Relaxed surfaces of Sr2Pt2Al (Fdd2)

Miller indices refer to the conventional cell with roughly a = 10.3 Å, b = 15.5 Å, c = 6.0 Å. A slab's termination, or an adsorbate's site, needn't be the most stable one. Unless it was free, the lattice is the bulk crystal's, which may come from another functional.

A (111) slab (6 Al, 12 Pt and 12 Sr atoms), relaxed in r2SCAN with the first 10 atoms held:
30
Lattice="5.9344 0 0 -1.5154 8.2609 0 0 0 29.4019" pbc="T T F"
Sr -0.001 0.336 12.615
Al 4.56 5.011 13.438
Pt 4.39 2.619 14.276
Pt 3.024 6.638 14.615
Pt 0.057 6.729 14.645
Al 3.108 0.475 14.667
Sr 1.517 3.795 14.65
Sr 0.065 0.731 16.365
Pt 2.938 1.899 16.764
Sr 4.482 4.723 16.787
Sr 2.82 1.825 7.791
Al 1.542 6.63 8.721
Sr 4.491 5.379 9.402
Pt 1.411 4.267 9.466
Pt 1.439 0.014 9.673
Pt 4.55 0.086 9.677
Al 0.063 2.146 9.734
Sr 2.983 2.354 11.432
Pt -0.126 3.543 11.85
Sr 1.471 6.345 11.881
Sr 1.517 6.959 17.576
Al 1.637 3.431 18.327
Pt 1.557 1.012 19.144
Sr 4.503 2.176 19.523
Pt 0.091 4.996 19.571
Pt 3.069 5.076 19.6
Al 4.6 7.057 19.637
Pt 0.093 0.442 21.396
Sr 1.543 7.335 21.415
Sr 1.45 3.152 21.634

A (210) slab (20 Al, 40 Pt and 40 Sr atoms), relaxed in r2SCAN:
100
Lattice="5.9976 0 0 0 33.0097 0 0 0 27.5705" pbc="T T F"
Al 4.587 21.123 8.028
Sr 2.981 9.495 8.226
Sr 5.911 25.91 8.288
Sr 1.12 13.393 8.454
Sr 4.029 29.807 8.487
Sr 4.219 3.332 8.769
Pt 5.966 10.412 8.899
Pt 4.238 18.881 8.936
Sr 1.407 19.848 8.908
Pt 2.919 26.868 8.938
Pt 1.113 2.107 8.964
Al 3.244 16.562 8.978
Al 0.045 32.924 8.994
Sr 5.87 7.317 9.211
Pt 2.917 6.369 9.257
Pt 4.178 14.35 9.365
Pt 5.802 22.715 9.352
Sr 2.809 23.797 9.381
Pt 1.072 30.761 9.397
Al 4.534 12.006 10.112
Al 1.462 28.441 10.167
Sr 2.791 0.176 10.637
Sr 5.917 16.726 10.673
Sr 1.311 4.282 11.027
Pt 5.61 1.293 11.101
Pt 4.272 9.702 11.137
Pt 2.767 17.856 11.111
Pt 1.215 26.174 11.206
Al 3.058 7.522 11.314
Sr 4.355 20.783 11.297
Al 0.012 24.017 11.448
Pt 4.342 5.262 11.472
Sr 1.379 10.805 11.492
Pt 5.798 13.634 11.631
Sr 4.313 27.251 11.558
Pt 1.316 21.818 11.658
Pt 2.709 30.084 11.669
Sr 2.799 14.737 11.907
Sr 5.698 31.186 11.936
Al 4.421 2.984 12.489
Al 1.528 19.483 12.578
Sr 5.872 7.65 13.121
Sr 2.84 24.171 13.299
Pt 4.193 0.612 13.474
Pt 2.803 8.772 13.474
Pt 1.287 17.123 13.505
Sr 4.356 11.696 13.624
Pt 5.783 25.265 13.624
Sr 1.282 28.15 13.696
Al 0.034 14.916 13.785
Al 2.932 31.421 13.785
Sr 1.282 1.682 13.875
Pt 5.783 4.567 13.946
Sr 4.356 18.136 13.946
Pt 1.287 12.709 14.065
Pt 2.803 21.06 14.097
Pt 4.193 29.22 14.097
Sr 2.84 5.661 14.271
Sr 5.872 22.182 14.449
Al 1.528 10.349 14.992
Al 4.421 26.848 15.082
Sr 5.698 31.656 15.635
Sr 2.799 15.095 15.663
Pt 1.316 8.014 15.912
Pt 5.798 16.198 15.94
Pt 2.709 32.758 15.902
Sr 4.313 2.581 16.012
Al 0.012 5.815 16.123
Sr 1.379 19.027 16.078
Pt 4.342 24.57 16.098
Sr 4.355 9.049 16.273
Al 3.058 22.31 16.257
Pt 1.215 3.658 16.365
Pt 4.272 20.13 16.434
Pt 2.767 11.976 16.46
Sr 1.311 25.55 16.543
Pt 5.61 28.539 16.469
Sr 5.917 13.106 16.897
Sr 2.791 29.656 16.933
Al 1.462 1.391 17.403
Al 4.534 17.826 17.459
Sr 2.809 6.035 18.189
Pt 5.802 7.117 18.218
Pt 4.178 15.482 18.205
Pt 1.072 32.081 18.173
Pt 2.917 23.463 18.313
Sr 5.87 22.515 18.359
Pt 2.919 2.964 18.633
Pt 4.238 10.951 18.634
Al 3.244 13.27 18.592
Pt 1.113 27.725 18.606
Al 0.045 29.917 18.577
Sr 1.407 9.984 18.662
Pt 5.966 19.42 18.671
Sr 4.219 26.5 18.801
Sr 4.029 0.025 19.084
Sr 1.12 16.439 19.116
Sr 5.911 3.922 19.282
Sr 2.981 20.337 19.344
Al 4.587 8.709 19.542

A (111) slab (12 Al, 24 Pt and 24 Sr atoms), relaxed in r2SCAN with the first 26 atoms held:
60
Lattice="9.3686 0 0 3.7704 10.4655 0 0 0 30.1682" pbc="T T F"
Sr 10.044 3.725 12.216
Sr 7.245 8.958 12.216
Pt 3.061 1.742 12.615
Sr 6.278 1.713 12.638
Sr 3.479 6.945 12.638
Pt 9.63 6.975 12.615
Sr 0.296 0.159 13.381
Sr 6.865 5.392 13.381
Al 3.77 3.575 14.204
Al 10.34 8.808 14.204
Pt 1.581 2.597 15.042
Pt 8.15 7.83 15.042
Sr 4.062 0.453 15.416
Pt 7.279 0.464 15.381
Al 8.455 2.716 15.433
Pt 5.96 3.124 15.411
Pt 4.48 5.697 15.381
Sr 10.631 5.686 15.416
Al 5.656 7.949 15.433
Pt 3.161 8.357 15.411
Sr 0.676 0.288 17.131
Sr 7.245 5.521 17.131
Pt 9.63 3.538 17.53
Pt 6.831 8.77 17.53
Sr 3.479 3.508 17.553
Sr 10.049 8.741 17.553
Sr 5.91 4.987 7.692
Pt 2.937 5.249 8.077
Sr 9.78 3.462 8.496
Sr 6.757 9.087 8.508
Al 6.526 1.766 9.4
Al 3.797 7.067 9.369
Sr 10.645 9.084 10.221
Pt 4.424 0.761 10.256
Pt 7.285 3.961 10.265
Pt 10.931 6.03 10.269
Pt 6.028 6.612 10.328
Pt 8.757 1.293 10.427
Sr 4.015 3.797 10.432
Pt 4.484 9.194 10.449
Al 8.467 6.171 10.474
Al 1.879 0.949 10.559
Sr 6.819 1.92 18.291
Sr 4.092 7.185 18.332
Al 3.771 0.136 19.124
Al 10.287 5.366 19.181
Pt 7.999 4.294 19.804
Pt 5.421 9.515 19.93
Pt 3.187 4.996 20.228
Pt 10.981 7.558 20.16
Pt 4.457 2.25 20.334
Al 12.165 9.771 20.261
Al 5.606 4.499 20.404
Pt 9.662 10.089 20.361
Sr 1.266 2.445 20.476
Sr 7.845 7.327 20.506
Pt 0.37 0.072 22.112
Sr 7.171 1.988 22.058
Sr 3.852 7.346 22.165
Sr 3.416 0.179 22.379

A (131) slab (6 Al, 12 Pt and 12 Sr atoms), relaxed in r2SCAN with the first 12 atoms held:
30
Lattice="5.9344 0 0 1.3882 11.037 0 0 0 25.9426" pbc="T T F"
Sr 1.324 9.271 10.885
Pt 4.263 4.865 11.379
Al 4.433 7.38 11.694
Sr 1.389 5.751 12.237
Sr 5.872 2.245 12.408
Sr 4.291 10.957 12.554
Pt 2.811 3.113 13.286
Pt 2.897 8.312 13.471
Pt 5.864 8.381 13.539
Al 1.466 10.168 14.453
Sr 4.355 5.63 14.564
Pt 1.359 1.224 15.058
Pt 1.147 8.535 8.109
Sr 4.288 9.629 8.219
Al 7.292 10.964 8.232
Sr 2.907 6.121 8.77
Sr 5.818 3.449 8.897
Pt 5.737 6.727 9.653
Pt 4.325 0.95 9.831
Pt 1.492 1 9.859
Al 2.936 2.853 10.745
Al 1.447 3.712 15.255
Sr 4.334 2.086 15.884
Sr 4.329 9.637 16.268
Sr 1.376 7.358 16.578
Pt 1.344 10.627 16.82
Pt 5.899 4.58 17.037
Pt 2.795 4.567 17.13
Al 4.361 6.234 17.908
Sr 1.206 2.125 18.31

A (221) slab (12 Al, 24 Pt and 24 Sr atoms), relaxed in r2SCAN with the first 27 atoms held:
60
Lattice="9.3686 0 0 3.7704 14.7458 0 0 0 25.9547" pbc="T T F"
Sr 3.479 8.665 11.006
Pt 9.63 8.701 10.993
Sr 6.865 6.953 11.188
Sr 7.245 10.703 11.278
Pt 7.279 1.641 11.431
Al 3.77 4.966 11.359
Sr 4.062 1.618 11.461
Pt 1.581 3.764 11.823
Al 8.455 3.746 12.231
Pt 5.96 4.138 12.346
Pt 6.831 13.634 12.738
Sr 10.049 13.599 12.75
Sr 4.066 11.886 12.932
Sr 0.676 0.891 13.022
Al 10.34 9.899 13.103
Pt 4.48 6.574 13.175
Sr 10.631 6.551 13.205
Pt 8.15 8.697 13.567
Al 5.656 8.68 13.975
Pt 3.161 9.071 14.09
Sr 3.479 3.786 14.494
Pt 9.63 3.822 14.482
Sr 6.865 2.074 14.677
Al 3.77 0.087 14.847
Sr 7.245 5.824 14.766
Sr 7.832 11.485 14.949
Pt 11.049 11.508 14.919
Sr 4.211 6.599 7.735
Sr 6.72 11.888 7.787
Al 3.78 9.843 8.035
Pt 7.22 6.589 8.327
Pt 11.061 8.649 8.564
Al 8.491 8.678 8.712
Pt 5.994 9.126 8.858
Sr 6.22 3.664 9.191
Pt 3.136 3.974 9.31
Sr 10.063 5.777 9.309
Sr 0.554 1.825 9.439
Sr 10.635 11.505 9.416
Pt 4.452 11.558 9.712
Al 10.301 14.74 9.744
Pt 8.195 13.508 10.156
Al 5.686 13.588 10.51
Pt 12.53 13.94 10.564
Pt 5.387 13.607 15.245
Al 12.173 13.62 15.696
Pt 9.701 13.952 15.85
Pt 6.666 8.86 16.123
Sr 9.803 8.774 16.278
Al 10.357 5.002 16.62
Sr 4.145 6.946 16.56
Pt 4.553 1.592 16.713
Sr 4.308 10.875 16.673
Pt 8.09 3.732 16.847
Sr 1.306 1.786 16.878
Pt 3.235 4.16 17.305
Al 5.694 3.716 17.371
Pt 4.158 13.84 17.705
Sr 7.231 13.709 17.951
Sr 7.233 0.863 18.266

A (133) slab (12 Al, 24 Pt and 24 Sr atoms), relaxed in r2SCAN with the first 23 atoms held:
60
Lattice="8.3988 0 0 1.0707 15.616 0 0 0 26.5081" pbc="T T F"
Sr 3.92 10.382 11.302
Sr 2.472 13.866 11.374
Sr 8.119 11.248 11.46
Pt 0.351 3.28 11.844
Al 7.318 14.606 11.996
Sr 5.6 2.422 12.135
Al 2.048 1.509 12.455
Pt 4.55 7.625 12.636
Pt 4.996 15.439 12.603
Pt 8.125 0.516 12.729
Sr 2.849 4.841 13.139
Sr 1.401 8.325 13.211
Sr 7.049 5.707 13.297
Pt 8.75 13.356 13.682
Al 6.247 9.066 13.833
Sr 5.6 12.497 13.972
Al 2.048 11.585 14.292
Pt 3.925 9.898 14.44
Pt 3.48 2.084 14.474
Pt 8.125 10.592 14.566
Sr 0.33 2.785 15.049
Sr 2.849 14.917 14.976
Sr 5.978 0.167 15.134
Sr 3.455 9.398 7.753
Sr 7.824 13.237 8.176
Al 8.315 10.034 8.472
Pt 2.352 14.211 8.519
Al 4.163 12.557 8.817
Pt 6.067 10.905 9.024
Pt 1.86 11.478 9.095
Pt 5.5 3.089 9.334
Sr 3.814 0.297 9.392
Sr 2.556 4.11 9.399
Sr 8.023 1.192 9.585
Sr 6.632 7.79 10.049
Pt 1.379 8.714 9.966
Al 7.308 4.507 10.227
Al 3.126 7.097 10.637
Pt 5.683 13.246 10.706
Pt 4.979 5.409 10.865
Pt 0.808 6.043 10.884
Pt 7.635 7.825 15.51
Al 5.21 3.485 15.706
Sr 4.493 6.93 15.66
Al 0.968 6.076 16.05
Pt 2.844 4.196 16.296
Pt 3.553 12.112 16.281
Pt 7.032 5.145 16.371
Sr 1.746 9.325 16.915
Sr 5.86 10.104 16.986
Sr 8.706 12.942 16.966
Pt 6.684 2.377 17.413
Al 5.096 13.621 17.532
Sr 3.434 1.358 17.793
Pt 2.573 6.455 17.842
Pt 2.723 14.5 17.792
Pt 6.929 15.219 17.928
Al 8.233 0.527 18.015
Sr 0.57 4.164 18.636
Sr 5.007 4.913 18.669

A (351) slab (10 Al, 20 Pt and 20 Sr atoms), relaxed in r2SCAN with the first 17 atoms held:
50
Lattice="10.3518 0 0 -2.6791 10.7965 0 0 0 25.6277" pbc="T T F"
Sr 5.863 4.505 10.904
Al 2.557 8.749 10.997
Pt 9.349 0.492 11.096
Sr -1.088 9.377 11.46
Sr 4.161 1.324 12.012
Pt 4.1 10.339 12.24
Sr 0.687 6.229 12.534
Al 7.806 1.822 12.614
Pt 8.395 4.272 12.806
Pt 3.219 4.342 12.872
Sr 0.724 2.466 13.06
Al 7.77 6.71 13.153
Pt 1.531 9.25 13.252
Sr 4.125 7.339 13.616
Sr 6.694 10.082 14.168
Pt -1.039 8.3 14.396
Sr 5.9 4.19 14.69
Sr 4.167 5.571 7.705
Sr 0.552 10.669 7.994
Pt 6.489 3.797 8.214
Al 7.638 5.93 8.398
Sr 0.619 6.837 8.737
Pt -1.977 8.332 8.74
Pt 2.958 8.612 8.654
Al -2.581 10.711 8.953
Sr 6.785 0.659 9.092
Pt 4.2 2.6 9.096
Sr 9.364 3.332 9.749
Pt 1.597 1.574 10.083
Sr 5.74 8.323 10.207
Al 2.554 3.873 10.42
Pt 3.159 6.274 10.614
Pt 8.421 6.315 10.752
Al -0.069 10.553 14.73
Pt 3.246 2.245 14.932
Pt 8.483 2.395 14.985
Al 2.679 4.668 15.24
Sr 5.884 0.367 15.285
Pt 6.785 7.232 15.4
Sr -1.119 5.318 15.946
Pt 4.227 6.254 16.44
Sr 1.653 8.045 16.594
Al 5.175 8.515 16.808
Pt 8.512 0.069 16.896
Pt 3.15 0.268 17
Sr 0.698 2.137 16.983
Al 7.632 2.321 17.287
Pt 1.698 5.081 17.336
Sr -1.985 9.153 17.46
Sr 4.206 3.29 17.91

A (331) slab (8 Al, 16 Pt and 16 Sr atoms), relaxed in r2SCAN with the first 20 atoms held:
40
Lattice="9.3686 0 0 -2.7991 9.9661 0 0 0 24.5772" pbc="T T F"
Sr 6.861 6.627 10.306
Pt 0.71 6.655 10.281
Al 6.569 9.941 10.791
Sr 3.095 1.961 10.971
Pt 4.38 8.677 11.038
Sr -0.291 3.679 11.091
Pt 5.86 3.716 11.085
Al 1.885 8.588 11.436
Pt -0.609 8.953 11.618
Sr 3.475 5.638 11.716
Pt 0.71 1.241 12.861
Sr 6.861 1.213 12.886
Al 6.569 4.527 13.372
Pt 4.38 3.263 13.618
Sr 0.296 6.513 13.552
Sr 6.278 8.231 13.672
Pt 3.061 8.268 13.666
Al 1.885 3.174 14.017
Pt -0.609 3.539 14.199
Sr 3.475 0.224 14.297
Sr 0.446 2.199 7.513
Pt 3.46 2.05 8.087
Al -0.017 5.345 8.32
Sr 3.375 7.189 8.313
Sr -0.338 9.021 8.431
Pt 5.947 9.31 8.603
Pt 7.289 4.059 8.675
Al 4.719 4.024 8.845
Sr 6.306 1.108 8.915
Pt 2.214 4.481 9.065
Pt 7.302 5.696 15.463
Sr 4 5.786 15.642
Pt 1.482 7.785 15.98
Al 3.762 9.027 15.985
Pt 2.847 2.932 16.177
Sr 0.341 0.993 16.263
Sr 6.005 2.811 16.269
Al -0.934 7.734 16.429
Pt 5.972 8.048 16.505
Sr 0.555 4.884 16.98

A (551) slab (14 Al, 28 Pt and 28 Sr atoms), relaxed in r2SCAN with the first 26 atoms held:
70
Lattice="9.3686 0 0 -2.7991 15.5952 0 0 0 26.9946" pbc="T T F"
Sr -0.291 9.343 11.305
Pt 5.86 9.381 11.306
Al 6.569 15.569 12.046
Pt 4.38 14.281 12.08
Sr 3.475 11.172 12.246
Al 1.885 14.127 12.458
Sr 3.095 1.902 12.552
Pt 0.71 6.646 12.647
Sr 6.861 6.614 12.668
Pt -0.609 14.458 12.698
Sr -0.291 3.577 12.954
Pt 5.86 3.614 12.955
Pt 4.38 8.514 13.729
Al 6.569 9.802 13.695
Sr 3.475 5.405 13.895
Al 1.885 8.361 14.107
Sr 0.296 11.731 14.201
Sr 6.861 0.848 14.317
Pt 0.71 0.879 14.297
Pt -0.609 8.691 14.347
Pt 3.061 13.443 14.604
Sr 6.278 13.406 14.603
Al 6.569 4.036 15.344
Pt 4.38 2.748 15.378
Sr 0.676 15.234 15.544
Al 1.885 2.594 15.756
Sr 1.067 8.568 7.5
Sr 3.088 5.027 7.9
Pt 3.97 7.925 7.91
Pt 0.188 5.743 8.044
Sr 6.725 6.972 8.635
Al -0.009 11.4 8.853
Pt 7.292 10.05 9.002
Sr 0.202 2.767 9.071
Al 4.711 9.92 9.106
Sr 3.332 13.325 9.128
Pt 2.287 10.562 9.507
Sr -0.408 15.155 9.471
Pt 3.355 2.583 9.68
Pt 5.854 15.325 9.795
Sr 6.232 1.446 10.372
Al 0.025 5.765 10.416
Pt 7.239 4.467 10.58
Al 4.718 4.326 10.814
Sr 3.185 7.617 10.806
Sr 6.829 12.433 10.812
Pt 0.698 12.592 10.904
Pt 2.195 4.679 11.133
Sr 0.24 5.913 15.786
Pt 7.314 10.604 15.979
Sr 3.998 10.652 16.039
Pt 8.715 2.811 16.093
Sr 6.225 7.599 16.191
Pt 3.036 7.658 16.192
Pt 1.496 12.611 16.8
Al 3.788 13.753 17.05
Sr 0.652 9.501 17.335
Al -0.908 12.43 17.305
Pt 5.981 12.665 17.447
Pt 7.261 4.848 17.61
Sr 0.349 0.047 17.665
Pt 2.839 1.974 17.846
Sr 4.005 4.833 17.785
Sr 6.021 1.82 17.902
Pt 1.419 6.772 18.382
Al 3.674 7.878 18.603
Al -0.99 6.75 18.886
Sr 0.511 3.795 18.951
Pt 5.935 7.063 18.994
Sr 6.362 10.101 19.181

A (171) slab (10 Al, 20 Pt and 20 Sr atoms), relaxed in r2SCAN with the first 19 atoms held:
50
Lattice="5.9344 0 0 1.261 19.7401 0 0 0 24.9526" pbc="T T F"
Pt 4.199 4.924 10.895
Sr 2.778 7.763 10.905
Pt 1.254 14.428 10.948
Al 5.821 9.477 11.008
Sr 2.712 11.533 10.962
Pt 4.221 14.467 11.036
Sr 2.648 17.225 11.082
Pt 2.747 2.511 11.835
Sr 5.618 19.436 11.814
Al 5.758 15.785 12.55
Pt 1.296 0.174 12.951
Sr 5.808 3.013 12.962
Sr 5.743 6.783 13.019
Pt 4.285 9.679 13.005
Al 2.918 4.727 13.065
Pt 1.318 9.717 13.093
Sr 5.679 12.475 13.139
Sr 2.714 14.687 13.871
Pt 7.039 17.502 13.892
Sr 4.272 9.046 7.62
Pt 2.676 11.752 8.088
Al 4.383 5.648 8.567
Sr 5.703 12.462 8.731
Sr 4.273 2.049 8.886
Pt 1.179 9.639 8.933
Sr 5.648 16.393 8.866
Al 2.778 14.05 9.002
Pt 4.175 19.126 9.163
Pt 7.08 19.194 9.206
Sr 1.347 4.54 9.745
Pt 5.707 7.345 9.727
Al 1.45 0.817 10.492
Al 2.847 11.066 14.516
Sr 2.827 2.002 15.009
Pt 5.747 15.27 15.048
Sr 4.132 17.977 15.007
Pt 1.41 4.834 15.087
Al 7.192 19.735 15.116
Pt 4.213 4.8 15.186
Sr 2.781 7.668 15.473
Pt 4.179 12.785 15.904
Sr 5.722 9.88 16.049
Al 5.785 6.207 16.353
Pt 2.729 10.547 16.814
Pt 4.258 0.183 16.892
Al 4.24 15.006 16.95
Pt 1.534 0.183 16.991
Sr 1.264 13.195 17.143
Sr 5.805 2.816 17.286
Sr 1.144 17.296 17.332
